Relaxed structures: Fm-3m Al(110) on C2/c LuNbO4(010)

7 cells of Al(110) on 3 of LuNbO4(010), with [1-1-1] along [100]; the film is strained by +3.6% and −4.4% in the plane and +1.1% along its normal. The learned potential PET-MAD placed the film on the substrate, for up to three pairs of terminations. DFT then relaxed up to 6 Å on each side of the interface, with the rest of the substrate held and the rest of the film rigid, and the same atoms of each slab alone.

The interface (Al63Lu24Nb24O96), relaxed in r2SCAN+rVV10:
207
Lattice="-4.6729 5.1506 0 -10.3839 -5.1506 0 0 0 48" pbc="T T F"
O -10.253 -1.094 7.083
O -5.234 -1.094 7.083
O -12.328 1.109 7.079
O -7.309 1.109 7.079
O -2.29 1.109 7.079
O -4.888 4.057 7.083
Lu -8.96 -2.572 8.079
Nb -11.295 0.005 8.111
Nb -6.276 0.005 8.111
Nb -1.257 0.005 8.111
Lu -8.614 2.579 8.079
Lu -3.595 2.579 8.079
O -12.513 -1.245 8.949
O -7.494 -1.245 8.949
O -7.148 3.906 8.949
O -10.415 -3.905 8.955
O -10.069 1.246 8.955
O -5.05 1.246 8.955
O -7.959 -3.845 9.751
O -9.95 -1.306 9.755
O -4.931 -1.305 9.755
O -7.613 1.306 9.751
O -2.594 1.306 9.751
O -4.585 3.845 9.755
Nb -13.802 0.001 10.531
Nb -8.783 0.001 10.531
Nb -3.764 0.001 10.531
Lu -11.465 -2.574 10.766
Lu -6.446 -2.574 10.766
Lu -6.1 2.576 10.766
O -10.337 -4.286 11.645
O -12.593 -0.865 11.643
O -7.574 -0.865 11.643
O -2.555 -0.865 11.643
O -9.991 0.864 11.645
O -4.973 0.864 11.645
O -7.745 -3.443 12.487
O -10.167 -1.707 12.487
O -5.149 -1.707 12.487
O -7.399 1.707 12.487
O -2.38 1.707 12.487
O -4.803 3.443 12.487
Lu -11.293 0 13.398
Lu -6.274 0 13.398
Lu -1.255 0 13.398
Nb -8.956 -2.575 13.595
Nb -8.61 2.575 13.595
Nb -3.591 2.575 13.595
O -10.103 -3.866 14.431
O -12.828 -1.284 14.431
O -7.809 -1.284 14.431
O -2.79 -1.284 14.431
O -9.757 1.284 14.431
O -4.738 1.284 14.431
O -10.319 -1.284 15.113
O -5.3 -1.284 15.113
O -12.266 1.284 15.113
O -7.247 1.284 15.113
O -2.229 1.284 15.113
O -4.954 3.866 15.113
Nb -11.466 -2.575 15.949
Nb -6.447 -2.575 15.949
Nb -6.101 2.575 15.949
Lu -13.802 0 16.146
Lu -8.783 0 16.146
Lu -3.764 0 16.146
O -10.254 -3.443 17.057
O -12.677 -1.707 17.057
O -7.658 -1.707 17.057
O -9.908 1.707 17.057
O -4.889 1.707 17.057
O -7.312 3.443 17.057
O -10.081 -0.868 17.842
O -5.062 -0.868 17.842
O -12.504 0.868 17.842
O -7.485 0.868 17.842
O -2.466 0.868 17.842
O -4.716 4.283 17.842
Lu -8.956 -2.575 18.753
Lu -8.61 2.575 18.753
Lu -3.591 2.575 18.753
Nb -11.293 0 18.95
Nb -6.274 0 18.95
Nb -1.255 0 18.95
O -10.492 -3.859 19.786
O -12.44 -1.291 19.786
O -7.421 -1.291 19.786
O -10.146 1.291 19.786
O -5.127 1.291 19.786
O -7.074 3.86 19.786
O -7.982 -3.859 20.468
O -9.93 -1.291 20.468
O -4.911 -1.291 20.468
O -7.636 1.291 20.468
O -2.617 1.291 20.468
O -4.565 3.86 20.468
Nb -13.802 0 21.304
Nb -8.783 0 21.304
Nb -3.764 0 21.304
Lu -11.466 -2.575 21.501
Lu -6.447 -2.575 21.501
Lu -6.101 2.575 21.501
O -10.34 -4.283 22.412
O -12.591 -0.868 22.412
O -7.572 -0.868 22.412
O -2.553 -0.868 22.412
O -9.994 0.868 22.412
O -4.975 0.868 22.412
O -7.738 -3.459 23.22
O -10.17 -1.705 23.229
O -5.174 -1.718 23.16
O -7.373 1.718 23.159
O -2.377 1.705 23.229
O -4.81 3.459 23.221
Lu -11.292 -0.02 24.097
Lu -6.273 0 24.068
Lu -1.256 0.02 24.097
Nb -8.951 -2.585 24.327
Nb -8.61 2.575 24.256
Nb -3.596 2.585 24.327
O -10.161 -3.841 25.149
O -12.77 -1.31 25.149
O -2.738 -1.275 25.107
O -9.809 1.275 25.106
O -7.735 -1.337 25.169
O -4.812 1.337 25.169
O -5.188 -1.231 25.735
O -7.36 1.231 25.735
O -10.217 -1.317 25.939
O -12.31 1.282 25.878
O -2.331 1.317 25.94
O -4.911 3.868 25.878
Nb -6.282 -2.626 26.487
Nb -6.265 2.625 26.487
Nb -11.466 -2.575 26.748
Lu -13.802 0 26.698
Lu -8.698 -0.098 26.829
Lu -3.849 0.098 26.829
O -9.662 1.77 27.699
O -7.558 3.38 27.699
O -10.483 -3.885 27.802
O -7.147 -1.494 27.787
O -12.448 -1.265 27.802
O -5.401 1.494 27.787
Al -8.61 2.576 29.086
Al -10.535 -4.605 29.535
Al -12.396 -0.542 29.535
Al -6.957 -1.648 29.601
Al -5.59 1.65 29.601
Al -9.681 -1.081 29.748
Al -2.867 1.083 29.748
Al -4.778 -0.579 30.833
Al -7.769 0.581 30.833
Al -10.554 1.232 30.927
Al -6.666 3.921 30.927
Al -8.618 -3.336 30.959
Al -3.929 3.339 30.957
Al -11.466 -2.574 31.119
Al -10.525 -4.815 32.446
Al -6.771 -1.753 32.434
Al -12.406 -0.333 32.446
Al -5.775 1.756 32.434
Al -9.562 -1.038 32.455
Al -2.986 1.04 32.455
Al -8.61 2.576 32.463
Al -8.667 -3.289 33.864
Al -11.466 -2.574 33.875
Al -4.849 -0.385 33.888
Al -7.698 0.388 33.887
Al -10.518 1.139 33.859
Al -3.88 3.292 33.864
Al -6.702 4.015 33.859
Al -10.538 -4.781 35.329
Al -6.756 -1.838 35.329
Al -9.574 -1.102 35.329
Al -12.393 -0.366 35.329
Al -2.973 1.105 35.329
Al -5.791 1.841 35.329
Al -8.61 2.577 35.329
Al -8.644 -3.313 36.767
Al -11.463 -2.577 36.767
Al -4.861 -0.37 36.767
Al -7.68 0.366 36.767
Al -10.498 1.102 36.767
Al -3.897 3.309 36.767
Al -6.716 4.045 36.767
Al -10.534 -4.782 38.163
Al -6.752 -1.839 38.163
Al -9.57 -1.103 38.163
Al -12.389 -0.368 38.163
Al -2.969 1.104 38.163
Al -5.787 1.84 38.163
Al -8.606 2.576 38.163
Al -8.64 -3.313 39.628
Al -11.459 -2.577 39.628
Al -4.858 -0.369 39.628
Al -7.676 0.366 39.628
Al -10.495 1.102 39.628
Al -3.893 3.309 39.628
Al -6.712 4.045 39.628
Al -10.531 -4.784 40.977
Al -6.748 -1.84 40.977
Al -9.567 -1.104 40.977
Al -12.385 -0.369 40.977
Al -2.966 1.103 40.977
Al -5.784 1.839 40.977
Al -8.603 2.575 40.977

The strained slab of Fm-3m Al(110) alone (Al63), relaxed in r2SCAN+rVV10:
63
Lattice="-4.6729 5.1506 0 -10.3839 -5.1506 0 0 0 25.6" pbc="T T F"
Al -10.538 -4.78 7.107
Al -6.755 -1.837 7.107
Al -9.574 -1.101 7.107
Al -12.392 -0.365 7.107
Al -2.973 1.106 7.107
Al -5.791 1.842 7.107
Al -8.61 2.578 7.107
Al -8.647 -3.308 8.49
Al -11.465 -2.572 8.49
Al -4.864 -0.365 8.491
Al -7.683 0.371 8.491
Al -10.501 1.107 8.491
Al -3.9 3.314 8.49
Al -6.719 4.05 8.49
Al -10.539 -4.779 9.921
Al -6.756 -1.836 9.922
Al -9.575 -1.1 9.922
Al -12.393 -0.364 9.922
Al -2.974 1.107 9.921
Al -5.792 1.843 9.922
Al -8.611 2.579 9.922
Al -8.649 -3.307 11.346
Al -11.467 -2.571 11.346
Al -4.866 -0.364 11.346
Al -7.685 0.372 11.346
Al -10.503 1.108 11.346
Al -3.902 3.315 11.346
Al -6.721 4.051 11.346
Al -10.542 -4.777 12.796
Al -6.759 -1.834 12.796
Al -9.578 -1.098 12.796
Al -12.396 -0.363 12.796
Al -2.977 1.109 12.796
Al -5.795 1.845 12.796
Al -8.614 2.58 12.796
Al -8.648 -3.309 14.234
Al -11.466 -2.573 14.234
Al -4.865 -0.366 14.234
Al -7.684 0.37 14.234
Al -10.502 1.106 14.234
Al -3.901 3.313 14.234
Al -6.72 4.049 14.234
Al -10.538 -4.779 15.63
Al -6.755 -1.835 15.63
Al -9.574 -1.1 15.63
Al -12.392 -0.364 15.63
Al -2.973 1.108 15.63
Al -5.791 1.844 15.63
Al -8.61 2.579 15.63
Al -8.644 -3.309 17.094
Al -11.463 -2.573 17.094
Al -4.862 -0.366 17.094
Al -7.68 0.37 17.094
Al -10.498 1.106 17.094
Al -3.897 3.313 17.094
Al -6.716 4.049 17.094
Al -10.535 -4.78 18.444
Al -6.752 -1.836 18.444
Al -9.571 -1.101 18.444
Al -12.389 -0.365 18.444
Al -2.97 1.107 18.444
Al -5.788 1.843 18.444
Al -8.606 2.578 18.444
